Relaxed structures: Y3TaO7

In Y3TaO7, one O atom in 28 (site 4 of 7) was replaced by F or S. All runs used one cell of 44 atoms, in which the atoms and the lattice relaxed.

F substituting for O (site 4 of 7) in Y3TaO7 (P-1), 1 in 28, spin-polarized, relaxed in HSE06:
44
Lattice="0.8736 4.2091 -7.1317 5.4827 -6.3548 -0.0179 -7.257 -6.4145 0.0411" pbc="T T T"
Ta -0.015 -2.119 -7.093
O 1.872 -1.674 -7.014
F -4.461 -1.813 -6.912
O 0.164 -4.056 -6.406
O 0.967 2.271 -6.388
Y -1.247 1.48 -6.326
Y -2.093 -4.857 -6.24
O 2.31 -5.929 -6.04
O 3.242 0.514 -6.001
O -1.413 -7.785 -5.493
Y 3.42 -1.557 -5.354
Y -2.828 -1.573 -5.257
O -0.476 -1.419 -5.335
O 3.195 -3.656 -4.752
O -3.172 -3.643 -4.703
Y -5.203 -4.793 -4.372
Y 1.172 -4.719 -4.412
O -1.152 -5.522 -4.002
O 1.011 -7.094 -3.935
O 1.899 -0.712 -3.9
O -0.215 0.857 -3.936
Ta -0.887 -7.474 -3.636
Ta -0.002 -1.05 -3.398
O -0.642 -9.393 -3.165
O -2.787 -7.847 -3.238
O -1.935 -1.431 -3.166
O 0.149 -3.057 -3.139
Y 4.279 -3.819 -2.754
Y -2.106 -3.794 -2.703
O 2.227 -4.844 -2.4
O -4.142 -4.912 -2.327
Y -4.218 -7.019 -1.795
Y 1.954 -6.908 -1.796
O -0.425 -7.115 -1.721
O 0.832 -1.089 -1.57
O -4.02 -9.08 -1.085
O -3.279 -2.62 -1.142
Y 0.295 -9.937 -0.858
O -1.816 -10.972 -0.796
Y 1.212 -3.541 -0.828
O -1.116 -4.472 -0.703
Ta -0.16 -0.083 -0.165
O 3.486 -6.877 -0.1
O -2.808 -6.807 -0.041

F substituting for O (site 4 of 7) in Y3TaO7 (P-1), 1 in 28, spin-polarized, relaxed in PBEsol:
44
Lattice="0.8659 4.1851 -7.1149 5.4602 -6.3233 -0.0175 -7.2287 -6.3839 0.0331" pbc="T T T"
Ta -0.018 -2.109 -7.076
O 1.874 -1.65 -7.005
F -4.442 -1.79 -6.909
O 0.163 -4.049 -6.393
O 0.965 2.264 -6.358
Y -1.24 1.468 -6.31
Y -2.085 -4.828 -6.235
O 2.293 -5.9 -6.032
O 3.224 0.513 -5.989
O -1.407 -7.758 -5.491
Y -2.811 -1.567 -5.251
Y 3.415 -1.548 -5.343
O -0.479 -1.413 -5.321
O -3.172 -3.63 -4.699
O 3.172 -3.64 -4.748
Y -5.186 -4.78 -4.366
Y 1.161 -4.705 -4.405
O -1.158 -5.49 -3.998
O -0.226 0.861 -3.956
O 1.014 -7.051 -3.936
O 1.899 -0.7 -3.889
Ta -0.884 -7.441 -3.629
Ta -0.008 -1.044 -3.385
O -0.645 -9.364 -3.157
O -2.789 -7.822 -3.236
O -1.945 -1.439 -3.159
O 0.145 -3.053 -3.133
Y 4.261 -3.796 -2.756
Y -2.102 -3.769 -2.702
O 2.22 -4.816 -2.4
O -4.121 -4.884 -2.326
Y -4.211 -6.986 -1.794
Y 1.933 -6.875 -1.798
O -0.413 -7.097 -1.717
O 0.835 -1.106 -1.554
O -4 -9.042 -1.088
O -3.264 -2.609 -1.136
Y 0.289 -9.89 -0.856
O -1.82 -10.919 -0.808
Y 1.205 -3.529 -0.827
O -1.112 -4.438 -0.708
Ta -0.162 -0.085 -0.165
O 3.463 -6.849 -0.109
O -2.806 -6.784 -0.042

F substituting for O (site 4 of 7) in Y3TaO7 (P-1), 1 in 28, spin-polarized, relaxed in r2SCAN:
44
Lattice="0.8765 4.2152 -7.1445 5.4878 -6.3563 -0.015 -7.2748 -6.4256 0.0409" pbc="T T T"
Ta -0.017 -2.12 -7.104
O 1.874 -1.67 -7.025
F -4.469 -1.805 -6.933
O 0.164 -4.061 -6.413
O 0.974 2.282 -6.391
Y -2.094 -4.873 -6.257
Y -1.241 1.473 -6.33
O 2.309 -5.932 -6.048
O 3.248 0.516 -6.014
O -1.419 -7.792 -5.501
Y 3.426 -1.554 -5.362
Y -2.835 -1.579 -5.27
O -0.479 -1.417 -5.346
O 3.194 -3.655 -4.76
O -3.185 -3.653 -4.715
Y -5.215 -4.8 -4.381
Y 1.168 -4.724 -4.417
O -1.159 -5.525 -4.002
O -0.223 0.863 -3.959
O 1.006 -7.102 -3.943
O 1.9 -0.708 -3.905
Ta -0.895 -7.482 -3.638
Ta -0.007 -1.046 -3.403
O -0.657 -9.408 -3.167
O -2.8 -7.852 -3.24
O -1.943 -1.436 -3.171
O 0.149 -3.06 -3.141
Y 4.284 -3.813 -2.76
Y -2.114 -3.798 -2.708
O 2.231 -4.847 -2.403
O -4.151 -4.914 -2.33
Y -4.239 -7.023 -1.791
Y 1.947 -6.914 -1.798
O -0.426 -7.137 -1.718
O 0.829 -1.092 -1.567
O -4.036 -9.09 -1.087
O -3.285 -2.624 -1.139
Y 0.284 -9.938 -0.852
O -1.836 -10.973 -0.786
Y 1.206 -3.541 -0.831
O -1.119 -4.475 -0.705
Ta -0.163 -0.08 -0.166
O 3.491 -6.881 -0.104
O -2.816 -6.818 -0.043

S substituting for O (site 4 of 7) in Y3TaO7 (P-1), 1 in 28, relaxed in HSE06:
44
Lattice="0.8112 4.155 -7.2436 5.5866 -6.2997 0.0249 -7.3841 -6.3519 -0.0464" pbc="T T T"
O 1.84 -1.701 -7.173
S -4.569 -1.986 -6.876
Y -2.242 -4.81 -6.636
O 0.816 2.244 -6.632
O 0.094 -4.168 -6.477
Y -1.325 1.519 -6.385
O 3.204 0.557 -6.159
O 2.381 -5.863 -5.987
O -1.608 -7.532 -5.593
O -0.459 -1.622 -5.46
Y 3.414 -1.489 -5.427
Y -2.754 -1.548 -5.206
O -3.06 -3.694 -4.793
O 3.18 -3.548 -4.786
Y -5.199 -4.601 -4.595
Y 1.164 -4.715 -4.417
O -0.451 0.767 -4.172
O 1.9 -0.625 -3.994
O 1.026 -7.138 -3.94
O -1.026 -5.488 -3.769
Ta -0.921 -7.427 -3.694
Ta 0.014 -1.065 -3.616
O -0.834 -9.376 -3.512
O -2.851 -7.708 -3.32
O -1.904 -1.462 -3.156
O 0.291 -2.967 -3.089
Y 4.293 -3.753 -2.842
Y -2.154 -3.817 -2.71
O -4.267 -4.775 -2.491
O 2.273 -4.884 -2.446
Y -4.406 -6.894 -1.978
Y 1.978 -6.93 -1.805
O 0.429 -0.554 -1.792
O -0.348 -7.359 -1.712
O -4.262 -8.958 -1.298
O -3.301 -2.661 -1.096
O -2.053 -10.74 -0.838
O -1.104 -4.555 -0.753
Y 1.185 -3.632 -0.845
Y 0.369 -9.886 -0.671
O -2.737 -6.829 -0.249
O 3.502 -6.744 -0.052
Ta -0.872 -6.395 -0.052
Ta 5.331 -6.245 -0.059

S substituting for O (site 4 of 7) in Y3TaO7 (P-1), 1 in 28, relaxed in PBEsol:
44
Lattice="0.8089 4.1241 -7.2186 5.5641 -6.2617 0.019 -7.3564 -6.3155 -0.0516" pbc="T T T"
O 1.843 -1.689 -7.165
S -4.552 -1.999 -6.822
Y -2.228 -4.799 -6.638
O 0.819 2.214 -6.62
O 0.079 -4.169 -6.447
Y -1.32 1.509 -6.363
O 3.19 0.556 -6.156
O 2.358 -5.838 -5.978
O -1.612 -7.435 -5.597
O -0.434 -1.654 -5.438
Y 3.413 -1.476 -5.414
Y -2.716 -1.543 -5.192
O -3.031 -3.688 -4.783
O 3.145 -3.528 -4.78
Y -5.155 -4.567 -4.6
Y 1.155 -4.699 -4.401
O -0.496 0.749 -4.181
O 1.901 -0.594 -3.998
O 1.032 -7.103 -3.94
Ta -0.921 -7.389 -3.693
O -1.01 -5.449 -3.716
Ta 0.024 -1.062 -3.607
O -0.862 -9.343 -3.549
O -2.857 -7.664 -3.318
O 0.295 -2.961 -3.054
O -1.899 -1.467 -3.132
Y 4.269 -3.725 -2.847
Y -2.145 -3.786 -2.689
O -4.259 -4.73 -2.486
O 2.273 -4.857 -2.446
Y -4.414 -6.844 -1.972
Y 1.964 -6.895 -1.806
O 0.462 -0.532 -1.79
O -0.337 -7.374 -1.704
O -4.247 -8.908 -1.307
O -3.285 -2.65 -1.081
O -2.026 -10.655 -0.865
Y 1.168 -3.614 -0.847
Y 0.353 -9.824 -0.669
O -1.109 -4.52 -0.741
O -2.744 -6.783 -0.265
Ta -0.866 -6.371 -0.06
Ta 5.318 -6.198 -0.067
O 3.483 -6.708 -0.05

S substituting for O (site 4 of 7) in Y3TaO7 (P-1), 1 in 28, relaxed in r2SCAN:
44
Lattice="0.8164 4.1567 -7.2486 5.5933 -6.3052 0.0199 -7.3985 -6.3625 -0.0472" pbc="T T T"
O 1.844 -1.704 -7.18
S -4.586 -1.994 -6.867
Y -2.24 -4.831 -6.631
O 0.826 2.232 -6.641
O 0.091 -4.179 -6.479
Y -1.319 1.509 -6.396
O 3.211 0.555 -6.164
O 2.383 -5.874 -6.003
O -1.616 -7.529 -5.607
O -0.451 -1.63 -5.465
Y 3.424 -1.495 -5.436
Y -2.75 -1.556 -5.217
O -3.063 -3.705 -4.797
O 3.181 -3.558 -4.796
Y -5.222 -4.618 -4.603
Y 1.166 -4.724 -4.427
O -0.434 0.773 -4.181
O 1.907 -0.632 -4.001
O 1.026 -7.147 -3.95
O -1.03 -5.493 -3.773
Ta -0.926 -7.436 -3.705
Ta 0.019 -1.07 -3.622
O -0.839 -9.389 -3.515
O -2.859 -7.719 -3.323
O -1.904 -1.455 -3.156
O 0.287 -2.977 -3.086
Y 4.301 -3.754 -2.848
Y -2.158 -3.818 -2.713
O 2.282 -4.887 -2.452
O -4.281 -4.782 -2.493
Y -4.42 -6.904 -1.972
Y 1.977 -6.935 -1.811
O 0.442 -0.56 -1.793
O -0.353 -7.377 -1.714
O -4.27 -8.972 -1.295
O -3.309 -2.665 -1.101
O -2.055 -10.753 -0.854
Y 1.179 -3.63 -0.845
Y 0.355 -9.89 -0.691
O -1.115 -4.556 -0.749
O -2.75 -6.834 -0.245
O 3.508 -6.756 -0.058
Ta -0.876 -6.405 -0.056
Ta 5.341 -6.248 -0.071
